Relaxed structures: amorphous SiO2/HfO2 with an oxide layer of 50% Tc and 50% Ti

Each slab has the added oxide between SiO2 below and HfO2 above. Learned potentials melted, quenched and relaxed it. DFT then relaxed only its middle, for up to 12 steps.

A slab (Hf24O118Si24Tc4Ti4), relaxed in r2SCAN:
174
Lattice="10.5 0 0 0 10.5 0 0 0 31" pbc="T T F"
O 4.412 6.795 5.441
O 7.144 5.593 5.542
O 6.762 8.245 5.58
O 9.366 8.758 5.589
O 7.743 0.365 5.775
O 1.712 7.989 5.771
O 9.973 4.476 6.023
O 1.966 5.513 5.977
Si 6.051 6.814 5.956
Si 2.872 6.86 6.161
Si 7.913 9.271 6.169
O 7.751 3.126 6.32
Si 8.308 4.665 6.346
Si 0.274 8.526 6.409
O 5.55 1.588 6.45
Si 7.18 1.645 6.65
Si 0.908 4.649 6.883
O 0.64 10.018 6.9
O 3.124 0.401 7.001
O 1.903 3.441 7.406
Si 4.538 0.977 7.568
O 5.881 6.712 7.568
O 10.245 7.582 7.609
O 8.402 5.485 7.743
O 3.268 7.054 7.739
O 7.734 9.245 7.818
Si 1.796 0.036 7.871
O 4.245 4.676 7.943
O 7.498 1.3 8.228
O 0.429 5.288 8.315
Si 4.544 6.226 8.326
Si 3.195 3.532 8.418
Si 9.655 6.299 8.393
O 5.365 10.351 8.419
O 4.045 2.17 8.526
O 1.057 1.199 8.766
Si 6.973 10.341 8.777
O 2.264 9.379 8.917
O 2.691 3.916 9.947
O 4.932 6.44 9.888
O 9.373 6.784 9.858
Si 0.544 1.33 10.255
O 6.998 9.787 10.293
O 0.129 2.884 10.373
Si 2.192 9.561 10.569
O 9.687 0.584 10.721
O 1.772 0.581 11.035
O 1.833 6.146 11.088
O 3.615 9.235 11.22
Si 8.877 6.286 11.295
Si 5.798 6.433 11.257
O 7.36 6.825 11.33
O 1.11 8.588 11.263
Si 2.286 4.614 11.352
O 8.999 4.677 11.445
O 7.248 1.496 11.547
Si 10.127 3.571 11.757
O 5.848 4.922 11.847
Si 6.884 10.406 11.8
Si 8.806 1.095 11.999
Si 1.025 7.189 12.05
O 1.055 4.081 12.309
O 9.95 6.899 12.332
O 5.071 7.417 12.292
O 3.527 4.49 12.37
Si 4.439 8.869 12.551
O 5.601 9.986 12.633
O 9.496 2.386 12.672
O 8.271 10.196 12.684
Tc 5.033 4.363 13.448
O 1.758 7.102 13.492
O 6.414 3.269 13.745
O 3.607 8.851 13.937
O 0.166 0.622 14.205
O 5.229 5.758 14.34
O 9.347 4.773 14.535
O 4.016 3.445 14.561
Si 2.33 8.105 14.627
O 1.126 9.109 15.016
O 2.504 1.444 15.31
O 5.556 0.854 15.455
Ti 6.391 2.474 15.539
Tc 1.07 0.531 15.64
O 1.395 4.289 15.595
Tc 10.287 4.915 15.917
O 7.96 1.803 15.964
O 2.554 7.375 16.068
Ti 3.098 3.459 16.333
O 10.4 6.598 16.405
O 6.613 4.147 16.468
O 0.028 1.488 16.657
O 9.604 9.444 16.784
O 3.862 5.042 16.883
O 4.725 2.595 16.993
O 4.527 8.99 16.962
O 9.552 4.061 17.15
Hf 4.929 0.335 17.236
O 1.767 10.075 17.163
Hf 8.707 0.558 17.344
Hf 0.7 8.369 17.282
Hf 4.023 7.187 17.542
O 2.221 2.715 17.666
Ti 5.501 4.306 17.815
O 6.808 10.331 17.927
O 5.813 6.237 18.012
O 6.803 2.313 18.505
O 2.805 7.467 19.005
O 9.42 0.94 19.148
O 0.016 8.101 19.091
O 4.627 0.554 19.36
O 3.923 4.176 19.367
O 0.714 4.474 19.436
O 6.516 4.453 19.539
Hf 2.111 3.14 19.57
O 5.238 8.066 19.616
Hf 6.701 6.496 19.855
Hf 6.341 9.753 19.886
O 1.769 1.123 20.058
Tc 7.005 2.633 20.183
O 7.764 8.385 20.244
O 8.601 6.007 20.368
O 7.324 0.957 20.655
O 8.505 3.261 20.706
Hf 10.429 0.971 20.79
Hf 9.696 7.898 20.825
Hf 3.651 7.738 20.914
Hf 10.034 4.691 20.951
Hf 3.614 0.682 21.134
Ti 4.123 4.54 21.193
O 3.181 2.845 21.343
O 2.964 5.87 21.298
O 2.764 9.436 21.276
O 5.708 2.887 21.402
O 5.504 6.147 21.419
O 0.376 2.828 21.499
O 0.023 9.648 21.493
O 0.36 6.389 21.55
O 5.35 9.899 21.58
O 9.576 0.99 23.146
O 9.575 4.488 23.146
O 9.575 7.989 23.146
O 4.322 0.991 23.17
O 4.321 4.49 23.169
O 4.321 7.99 23.17
O 1.604 0.983 23.355
O 6.849 0.992 23.353
O 1.603 4.485 23.352
O 6.848 4.49 23.354
O 1.604 7.985 23.355
O 6.846 7.991 23.356
Hf 0.489 2.734 23.631
Hf 0.489 6.235 23.631
Hf 0.49 9.734 23.634
Hf 5.734 2.74 23.652
Hf 5.734 6.239 23.651
Hf 5.734 9.741 23.651
Hf 8.326 0.989 24.733
Hf 8.326 4.488 24.733
Hf 8.325 7.989 24.733
Hf 3.069 0.984 24.753
Hf 3.068 4.484 24.751
Hf 3.07 7.984 24.753
O 4.365 2.738 25.127
O 9.62 2.736 25.102
O 4.365 6.236 25.126
O 9.619 6.239 25.1
O 4.364 9.738 25.125
O 9.617 9.739 25.101
O 1.922 2.734 25.169
O 7.18 2.741 25.169
O 1.921 6.234 25.169
O 7.179 6.239 25.168
O 1.921 9.734 25.174
O 7.178 9.742 25.168

A slab (Hf24O118Si24Tc4Ti4), relaxed in r2SCAN:
174
Lattice="10.5 0 0 0 10.5 0 0 0 31" pbc="T T F"
O 4.008 6.889 5.461
O 0.987 2.714 5.599
O 1.86 5.415 5.587
O 1.375 8.033 5.645
O 0.278 0.039 5.791
O 5.607 4.732 5.831
O 6.736 7.254 5.846
O 9.162 8.438 5.999
Si 2.464 6.873 6.058
O 5.872 1.86 6.182
Si 0.933 4.253 6.22
Si 5.41 6.345 6.155
O 9.908 4.815 6.326
Si 0.179 8.973 6.298
O 6.916 9.828 6.444
Si 1.073 1.298 6.45
Si 6.163 3.413 6.648
Si 7.649 8.38 6.636
O 2.594 0.757 6.672
O 7.766 3.491 6.667
Si 6.219 0.589 7.179
Si 8.824 4.387 7.466
O 1.383 4.031 7.75
O 2.664 7.051 7.678
O 5.21 6.527 7.754
O 4.829 0.07 7.875
O 0.377 8.959 7.896
O 0.527 1.597 7.98
Si 3.307 0.58 8.127
O 5.564 3.476 8.149
O 8.032 5.595 8.146
O 7.77 8.082 8.247
O 7.292 1.156 8.291
Si 3.836 6.4 8.605
O 3.392 2.081 8.749
Si 0.557 3.048 8.729
O 9.531 3.603 8.707
O 3.46 4.846 8.727
Si 4.21 3.451 9.013
O 2.446 10.055 9.089
Si 7.979 6.82 9.192
Si 1.049 9.302 9.306
Si 7.15 0.831 9.924
O 9.345 6.924 10.034
O 4.149 7.122 10.027
O 1.26 7.913 10.119
O 0.053 10.274 10.127
O 6.769 6.727 10.218
O 1.007 2.888 10.255
O 7.934 9.909 10.261
O 4.559 3.533 10.572
O 5.944 1.194 10.807
O 8.604 1.605 10.833
O 0.8 5.349 10.837
Si 0.25 6.857 10.809
Si 5.417 6.97 11.045
Si 9.252 10.489 11.009
Si 0.679 3.873 11.502
O 6.986 3.747 11.671
Si 5.386 4.069 11.818
O 5.247 5.661 11.949
O 1.86 0.678 11.98
Si 8.249 2.791 12.054
O 9.678 3.582 12.097
O 5.581 8.187 12.099
O 0.097 7.277 12.362
O 9.518 10.009 12.509
O 1.836 3.667 12.601
O 4.503 3.604 13.143
O 2.585 8.762 13.228
Tc 2.663 0.032 13.316
O 4.322 0.598 13.272
O 7.772 1.998 13.345
O 7.929 7.611 13.381
Ti 9.601 8.38 13.403
Si 6.47 8.326 13.451
Si 3.028 4.24 13.553
O 2.913 5.845 13.661
Ti 6.176 1.091 13.81
O 6.722 9.864 13.794
Ti 1.884 7.305 14.398
O 1.889 0.571 14.711
O 5.722 7.586 14.739
O 0.231 8.241 14.74
O 2.67 3.587 15.052
O 0.856 5.626 15.257
O 5.921 1.439 15.432
O 7.245 5.302 15.596
O 2.639 7.802 15.841
Tc 6.722 6.81 16.099
Tc 1.766 4.576 16.313
O 8.055 7.757 16.435
O 8.277 1.095 16.455
O 2.983 5.339 17.139
O 0.873 3.533 17.309
Tc 6.866 1.187 17.355
O 5.922 10.215 17.45
O 5.784 6.625 17.514
Ti 1.556 8.198 17.462
O 6.217 2.815 17.61
O 0.744 9.751 17.622
O 0.615 6.693 17.678
O 7.447 0.998 19.052
O 2.127 8.18 19.198
O 1.988 1.427 19.415
O 9.975 1.367 19.494
O 1.9 4.783 19.529
O 9.913 4.766 19.543
O 4.635 4.871 19.531
O 7.128 4.905 19.452
O 4.71 8.327 19.541
O 7.204 8.304 19.457
O 4.891 1.334 19.604
Hf 0.699 10.191 19.64
Hf 5.848 3.262 19.737
O 10.08 8.344 19.68
Hf 0.65 6.476 19.776
Hf 5.994 6.607 19.848
Hf 5.93 9.96 19.806
Hf 0.766 3.081 19.863
Hf 3.341 1.324 20.973
Hf 8.646 1.29 21.025
O 7.411 2.943 20.995
Hf 8.529 4.813 20.983
Hf 3.267 4.85 21.041
Hf 3.307 8.304 21.007
Hf 8.588 8.331 21.004
O 2.188 10.032 21.063
O 2.133 6.625 21.235
O 7.406 10.136 21.199
O 2.17 3.053 21.332
O 7.412 6.587 21.293
O 4.685 3.129 21.444
O 9.956 10.145 21.446
O 9.939 3.046 21.476
O 9.896 6.517 21.451
O 4.686 6.58 21.468
O 4.692 10.04 21.461
O 3.537 1.32 23.14
O 8.787 1.323 23.129
O 3.537 4.819 23.14
O 8.791 4.825 23.126
O 3.533 8.327 23.141
O 8.787 8.334 23.126
O 0.819 1.324 23.331
O 6.065 1.321 23.334
O 0.819 4.821 23.328
O 6.065 4.824 23.326
O 0.816 8.325 23.333
O 6.063 8.324 23.327
Hf 4.951 3.072 23.62
Hf 10.204 3.072 23.611
Hf 4.95 6.573 23.621
Hf 10.206 6.573 23.609
Hf 4.948 10.073 23.623
Hf 10.202 10.076 23.614
Hf 2.288 1.321 24.726
Hf 7.542 1.322 24.716
Hf 2.287 4.819 24.724
Hf 7.541 4.824 24.711
Hf 2.286 8.322 24.727
Hf 7.54 8.324 24.712
O 1.14 3.073 25.147
O 3.585 3.068 25.096
O 6.396 3.076 25.142
O 8.835 3.075 25.082
O 1.143 6.57 25.142
O 3.585 6.571 25.096
O 6.396 6.575 25.14
O 8.838 6.576 25.079
O 1.141 10.074 25.147
O 3.584 10.072 25.102
O 6.394 10.071 25.145
O 8.836 10.076 25.089

A slab (Hf24O118Si24Tc4Ti4), relaxed in r2SCAN:
174
Lattice="10.5 0 0 0 10.5 0 0 0 31" pbc="T T F"
O 7.545 0.778 5.35
O 10.329 0.141 5.467
O 1.851 8.677 5.578
O 4.796 1.503 5.694
O 2.276 0.732 5.844
O 2.401 5.958 5.796
O 6.737 3.185 5.862
Si 8.825 0.057 6.079
Si 6.364 1.635 6.107
O 4.416 7.71 6.08
O 8.548 8.969 6.074
Si 2.773 7.508 6.232
Si 1.202 10.078 6.172
O 6.147 5.694 6.274
O 2.776 3.269 6.354
Si 3.366 1.736 6.461
O 0.393 4.509 6.81
Si 2.027 4.667 6.764
Si 6.69 4.343 6.975
O 9.346 6.672 7.015
Si 5.548 6.995 7.036
Si 8.456 7.984 7.34
O 8.212 4.478 7.518
O 6.854 7.806 7.548
O 8.913 0.657 7.611
Si 9.656 5.201 7.626
O 6.475 1.238 7.69
O 2.497 7.604 7.831
O 0.888 9.844 7.762
O 3.584 1.217 7.977
O 5.593 3.934 8.117
O 2.55 5.073 8.252
O 4.798 6.534 8.396
O 9.142 8.653 8.644
Si 7.773 1.135 8.673
Si 3.217 6.475 8.742
Si 0.05 9.358 9.065
O 10.115 5.268 9.173
O 8.241 2.535 9.347
Si 3.938 1.058 9.522
Si 5.306 3.686 9.696
O 5.142 2.08 9.918
O 7.421 0.201 9.951
O 0.841 8.268 9.981
O 10.281 0.081 10.114
O 4.397 10.096 10.091
O 2.569 1.429 10.317
O 3.935 4.242 10.332
O 3.059 6.802 10.276
O 6.61 4.312 10.444
Si 7.859 3.312 10.736
Si 10.367 5.029 10.751
O 1.36 4.467 11.051
O 9.19 4.04 11.284
Si 7.325 0.625 11.536
O 10.22 6.439 11.529
Si 0.572 7.808 11.525
Si 2.889 4.271 11.587
O 7.205 2.232 11.746
Si 4.603 9.803 11.7
Si 10.211 0.027 11.752
Si 3.313 7.06 11.843
Si 2.432 1.374 11.938
O 4.45 8.207 12.015
O 6.084 10.297 12.159
O 8.741 0.392 12.272
O 0.903 0.981 12.327
O 10.317 9.004 12.27
O 2.866 2.874 12.437
O 1.928 7.659 12.386
O 3.474 0.224 12.461
O 3.444 5.55 12.465
O 4.506 8.694 14.894
Tc 4.339 8.947 16.555
O 3.33 4.741 16.717
O 8.686 4.501 16.833
O 8.186 10.044 16.8
O 2.656 8.99 17.075
O 5.079 10.455 17.079
O 5.962 5.092 17.399
O 5.07 7.686 17.4
O 4.814 2.638 17.8
Tc 4.524 4.331 17.822
O 7.911 6.794 18.129
Tc 8.668 5.311 18.297
Tc 8.242 0.136 18.361
O 2.837 0.921 18.452
O 9.704 0.94 18.611
O 6.894 1.238 18.654
O 2.417 6.853 18.667
O 10.352 5.666 18.754
O 1.544 3.52 18.97
Ti 2.332 8.61 19.037
Hf 4.848 0.777 19.074
Ti 1.637 5.318 19.281
O 7.894 9.315 19.448
O 7.896 4.317 19.508
O 3.95 4.749 19.478
O 0.738 9.087 19.497
O 4.016 9.451 19.589
Ti 2.154 1.909 19.72
O 3.953 2.118 20.292
O 1.774 0.589 21.031
O 5.842 0.073 21.067
O 1.629 5.583 21.057
O 2.433 8.245 21.305
O 9.312 0.054 21.361
O 6.093 2.74 21.392
O 5.965 5.187 21.371
O 9.331 8.045 21.435
O 9.512 2.84 21.517
Hf 4.359 3.884 21.486
O 9.478 5.252 21.485
O 5.917 8.004 21.453
O 2.151 3.158 21.592
Hf 4.284 9.19 21.627
Hf 7.656 9.273 21.63
Hf 0.481 9.378 21.562
Hf 7.725 4.074 21.719
Ti 0.466 4.119 22.03
O 3.918 5.488 22.738
Hf 5.853 1.371 22.84
Hf 2.3 6.719 22.83
O 3.992 0.25 22.873
Hf 9.354 1.373 22.912
Hf 2.267 1.496 22.875
Hf 5.847 6.563 22.878
Hf 9.36 6.677 22.92
O 7.521 0.209 23.082
O 0.626 0.232 23.177
O 7.63 5.495 23.182
O 4.175 2.759 23.267
O 0.656 5.43 23.33
O 0.63 8.012 23.259
O 4.085 7.95 23.33
O 7.615 8.004 23.338
O 7.642 2.746 23.36
O 0.565 2.761 23.427
O 2.351 1.6 25.018
O 5.852 1.599 25.015
O 9.354 1.601 25.013
O 5.853 6.849 25.01
O 2.344 6.851 25.01
O 9.363 6.851 25.01
O 2.349 4.126 25.206
O 5.851 4.124 25.207
O 9.352 4.127 25.202
O 2.351 9.378 25.205
O 5.852 9.375 25.206
O 9.354 9.378 25.202
Hf 0.6 3.009 25.498
Hf 4.099 3.01 25.5
Hf 7.602 3.011 25.497
Hf 0.602 8.259 25.495
Hf 4.099 8.264 25.494
Hf 7.605 8.262 25.492
Hf 2.351 0.344 26.6
Hf 5.852 0.346 26.597
Hf 9.354 0.345 26.595
Hf 2.349 5.598 26.594
Hf 5.852 5.597 26.594
Hf 9.354 5.597 26.593
O 0.598 1.637 26.971
O 4.102 1.64 26.973
O 7.603 1.639 26.968
O 0.599 4.445 27.022
O 7.602 4.449 27.02
O 4.1 4.451 27.022
O 0.602 6.889 26.973
O 4.098 6.89 26.962
O 7.604 6.89 26.962
O 0.602 9.694 27.023
O 4.101 9.698 27.021
O 7.603 9.697 27.02

A slab (Hf24O118Si24Tc4Ti4), relaxed in r2SCAN:
174
Lattice="10.5 0 0 0 10.5 0 0 0 31" pbc="T T F"
O 3.939 5.173 5.437
O 6.318 6.711 5.414
O 8.316 8.392 5.593
O 9.181 1.003 5.734
O 1.421 1.264 5.668
O 1.202 4.577 5.732
O 3.978 0.631 5.869
O 8.992 4.563 5.931
O 10.44 6.802 5.94
O 5.67 9.144 5.901
O 0.269 9.429 5.869
O 6.534 1.057 6.093
Si 5.37 5.598 6.106
Si 6.825 8.054 6.175
Si 0.126 0.5 6.251
O 6.305 4.277 6.262
Si 2.709 4.539 6.325
Si 9.786 8.22 6.299
Si 10.389 5.257 6.413
Si 5.329 0.082 6.543
Si 2.78 1.459 6.537
O 3.137 3.019 6.622
Si 7.97 1.132 6.816
Si 7.769 4.099 6.92
O 8.038 2.604 7.451
O 4.993 6.322 7.506
O 2.613 5.385 7.709
O 7.034 8.044 7.804
O 0.086 0.824 7.864
O 9.595 8.329 7.914
O 8.042 10.459 7.927
O 2.591 0.856 8.038
O 10.423 5.112 8.047
O 5.168 0.045 8.166
O 7.86 4.992 8.27
Si 3.793 6.082 8.549
Si 8.206 8.943 8.493
Si 1.27 0.757 8.965
Si 9.235 4.966 9.139
O 3.296 7.44 9.269
O 4.401 5.069 9.644
Si 5.106 0.277 9.76
O 1.147 9.857 9.764
O 9.404 3.624 10.043
O 1.316 1.924 10.084
O 8.159 8.875 10.084
O 9.117 6.174 10.215
O 6.614 0.584 10.282
O 4.312 1.628 10.261
O 4.51 9.431 10.494
Si 3.661 8.053 10.737
Si 5.083 5.385 11.072
O 6.674 5.615 11.058
Si 1.103 9.489 11.348
Si 8.168 5.989 11.533
O 4.439 6.839 11.527
Si 9.272 3.31 11.641
O 2.31 8.422 11.579
Si 1.448 1.9 11.714
Si 4.439 2.396 11.72
Si 8.546 8.863 11.654
Si 7.053 0.975 11.796
O 8.174 2.137 11.835
O 4.844 3.971 11.838
O 10.158 8.934 11.794
O 1.314 0.355 12.194
O 0.216 2.83 12.231
O 2.9 2.378 12.273
O 8.136 7.419 12.3
O 8.769 4.703 12.352
O 7.747 10.099 12.377
O 5.652 1.544 12.48
O 0.856 5.791 13.912
O 3.507 6.38 14.203
O 4.54 3.45 14.819
O 9.121 2.516 15.045
Tc 2.051 6.203 15.012
O 4.531 8.92 15.03
O 5.962 1.349 15.831
O 1.622 7.695 15.865
Tc 4.658 2.378 16.105
O 3.233 1.456 16.209
O 2.256 4.982 16.245
Tc 8.879 3.463 16.405
O 9.96 4.785 16.435
O 6.878 8.349 16.43
O 7.203 4.054 16.467
Tc 5.149 8.582 16.54
O 4.438 7.122 17.195
O 1.02 10.226 17.159
O 1.213 2.872 17.47
O 4.831 9.89 17.6
O 4.869 3.303 17.672
O 9.115 2.568 17.841
O 9.714 7.278 17.836
Hf 1.108 8.363 17.807
Ti 1.503 1.201 18.039
Ti 8.079 7.983 18.017
Ti 1.411 4.585 18.081
O 7.091 6.299 18.144
Ti 6.346 4.701 18.169
O 8.505 9.693 18.254
O 1.716 6.485 18.416
O 2.829 8.681 18.859
O 3.075 1.209 18.974
O 2.852 4.449 19.116
O 7.217 3.737 19.334
O 10.444 4.634 19.279
Hf 3.613 6.654 19.352
O 0.401 1.028 19.576
O 5.13 5.077 19.68
O 0.294 8.526 19.74
O 5.403 1.232 19.838
O 5.216 8.237 19.752
Hf 4.144 2.947 19.888
Hf 4.16 10.049 19.854
O 8.356 1.369 20.036
Hf 9.8 6.475 19.993
O 8.186 7.88 20.024
Hf 9.267 10.071 20.104
Hf 9.166 3.216 20.27
O 8.491 5.278 20.84
O 2.906 7.022 21.071
O 2.788 2.642 21.196
O 2.641 10.102 21.201
Hf 6.595 4.717 21.339
Hf 6.514 8.333 21.315
Hf 1.393 1.332 21.394
Hf 6.779 1.305 21.354
Hf 1.507 8.384 21.426
O 7.794 9.968 21.48
O 5.318 3.099 21.633
O 10.482 2.783 21.708
O 0.116 6.828 21.721
O 5.288 9.978 21.722
O 7.803 3.042 21.785
O 5.798 6.526 21.838
O 0.075 10.057 21.814
O 1.267 1.283 23.456
O 6.517 1.284 23.458
O 1.268 4.793 23.454
O 6.518 4.789 23.458
O 1.269 8.291 23.455
O 6.518 8.29 23.458
O 3.99 1.294 23.652
O 9.239 1.294 23.652
O 3.99 4.793 23.653
O 9.239 4.793 23.65
O 3.99 8.292 23.651
O 9.242 8.292 23.651
Hf 5.104 3.043 23.944
Hf 10.353 3.045 23.941
Hf 5.105 6.544 23.942
Hf 10.356 6.543 23.939
Hf 5.106 10.043 23.941
Hf 10.356 10.043 23.939
Hf 2.52 1.29 25.041
Hf 7.77 1.29 25.042
Hf 2.519 4.792 25.04
Hf 7.77 4.792 25.043
Hf 2.519 8.291 25.04
Hf 7.771 8.291 25.042
O 1.227 3.044 25.41
O 6.477 3.042 25.416
O 1.226 6.544 25.412
O 6.477 6.546 25.414
O 1.226 10.043 25.412
O 6.477 10.043 25.414
O 3.667 3.042 25.468
O 8.918 3.044 25.468
O 3.667 6.542 25.466
O 8.919 6.541 25.466
O 3.667 10.042 25.465
O 8.918 10.042 25.465

A slab (Hf24O118Si24Tc4Ti4), relaxed in r2SCAN:
174
Lattice="10.5 0 0 0 10.5 0 0 0 31" pbc="T T F"
O 1.486 5.811 5.289
O 2.027 2.975 5.545
O 1.448 0.438 5.583
O 0.643 8.482 5.646
O 9.312 0.175 5.964
O 3.98 1.221 5.96
O 10.128 4.132 6.042
Si 1.259 4.335 6.003
O 6.756 0.891 6.126
Si 1.515 7.2 6.198
O 5.111 9.277 6.207
Si 0.287 9.986 6.205
Si 2.407 1.551 6.279
O 3.102 7.544 6.412
Si 5.26 0.381 6.531
Si 8.188 0.898 6.938
Si 4.492 8.036 7.09
O 7.865 5.227 7.219
O 8.543 2.497 7.265
Si 9.067 4.085 7.298
O 5.612 6.841 7.286
O 1.867 4.511 7.506
O 0.76 6.857 7.605
O 0.387 9.993 7.828
O 2.063 1.444 7.909
O 5.217 0.581 8.132
Si 6.961 6.324 8.084
O 8.077 10.421 8.283
Si 0.943 5.465 8.426
O 10.018 4.666 8.549
O 7.754 7.709 8.517
O 4.125 8.691 8.547
Si 0.948 0.635 8.83
Si 4.861 9.972 9.24
O 10.283 1.628 9.402
O 6.374 5.551 9.371
Si 8.077 9.214 9.388
O 1.694 5.364 9.839
O 6.348 9.407 10.063
O 1.502 10.355 10.139
O 9.108 8.264 10.285
O 4.068 0.062 10.477
O 8.513 0.046 10.58
Si 9.165 1.505 10.619
O 7.955 2.655 10.576
O 4.178 5.625 10.842
Si 5.787 5.804 10.847
Si 2.688 4.999 11.034
O 1.869 7.773 11.024
O 3.022 3.407 11.257
Si 1.41 9.255 11.314
O 6.057 7.288 11.381
Si 6.395 8.791 11.723
O 5.564 2.552 11.83
Si 7.049 3.236 11.804
O 6.659 4.806 11.772
Si 9.271 8.418 11.883
O 9.943 1.841 12.022
Si 3.947 10.37 12.085
O 0.04 9.387 12.181
Si 4.032 2.746 12.332
O 1.984 5.568 12.391
O 9.608 6.95 12.501
O 7.809 8.877 12.48
O 2.629 9.511 12.482
O 5.33 9.68 12.534
O 3.59 1.261 12.744
Ti 2.675 7.396 12.902
O 7.887 2.963 13.18
O 10.224 4.225 13.244
Si 9.541 2.761 13.305
Ti 0.286 5.961 13.41
O 4.221 7.212 13.413
O 3.862 3.506 13.754
O 1.392 7.136 14.224
O 9.982 2.135 14.713
O 6.435 5.504 14.834
Si 4.02 3.002 15.273
O 5.723 2.765 15.394
O 9.83 6.079 15.368
O 9.108 8.78 15.722
O 3.37 1.617 15.797
Tc 6.699 4.215 15.842
O 8.363 3.888 15.88
O 8.231 0.911 16.247
O 3.75 4.255 16.221
O 6.456 9.221 16.336
Tc 8.036 9.713 16.619
Hf 9.816 2.273 16.705
O 0.343 4.14 17.047
Tc 10.289 5.803 16.999
O 0.914 1.242 17.29
O 6.228 4.644 17.445
O 1.09 6.773 17.403
Ti 2.666 1.127 17.459
O 8.98 6.135 18.086
Hf 4.133 4.603 18.158
O 3.257 2.55 18.331
O 8.774 2.728 18.29
O 8.474 9.597 18.3
O 4.126 6.469 18.525
O 3.06 10.121 18.67
O 2.636 4.692 19.658
O 5.006 3.89 19.881
O 7.282 1.035 20.111
O 7.481 4.595 20.145
O 7.264 8.023 20.109
O 2.014 8.281 20.113
O 4.471 0.903 20.216
O 9.796 0.991 20.168
Hf 8.482 2.755 20.238
O 10.026 4.674 20.228
O 9.773 8.065 20.158
O 4.428 8.481 20.237
O 2.077 1.107 20.347
Hf 3.184 6.614 20.261
Hf 8.493 6.34 20.407
Hf 8.448 9.814 20.411
Hf 3.235 2.822 20.456
Tc 3.18 9.913 20.487
Hf 5.914 1.074 21.645
Hf 5.984 4.496 21.579
O 1.599 6.219 21.612
Hf 5.925 8.04 21.625
Hf 0.55 8.051 21.625
Hf 0.52 1.218 21.661
O 1.622 3.14 21.679
Ti 0.495 4.659 21.702
O 4.446 6.324 21.846
O 1.878 9.847 21.837
O 6.998 2.798 21.877
O 6.992 6.309 21.895
O 6.979 9.795 21.916
O 4.423 2.816 22.114
O 9.678 2.825 22.064
O 9.658 6.374 22.122
O 9.774 9.825 22.089
O 4.357 9.944 22.105
O 0.315 1.099 23.741
O 0.317 4.596 23.744
O 0.32 8.093 23.745
O 5.569 1.089 23.753
O 5.572 4.592 23.75
O 5.573 8.084 23.756
O 3.042 1.085 23.936
O 8.288 1.099 23.944
O 3.042 4.584 23.938
O 8.29 4.601 23.949
O 3.046 8.083 23.943
O 8.291 8.096 23.948
Hf 4.158 2.836 24.23
Hf 9.404 2.849 24.229
Hf 4.16 6.332 24.233
Hf 9.406 6.348 24.233
Hf 4.159 9.835 24.235
Hf 9.403 9.848 24.227
Hf 1.568 1.087 25.325
Hf 6.82 1.094 25.338
Hf 1.57 4.585 25.328
Hf 6.819 4.594 25.34
Hf 1.571 8.085 25.329
Hf 6.821 8.092 25.342
O 0.276 2.844 25.701
O 5.525 2.844 25.707
O 0.274 6.343 25.706
O 5.522 6.336 25.715
O 0.273 9.848 25.699
O 5.522 9.841 25.714
O 2.718 2.833 25.751
O 7.968 2.846 25.76
O 2.715 6.332 25.752
O 7.968 6.348 25.766
O 2.713 9.834 25.752
O 7.965 9.846 25.757
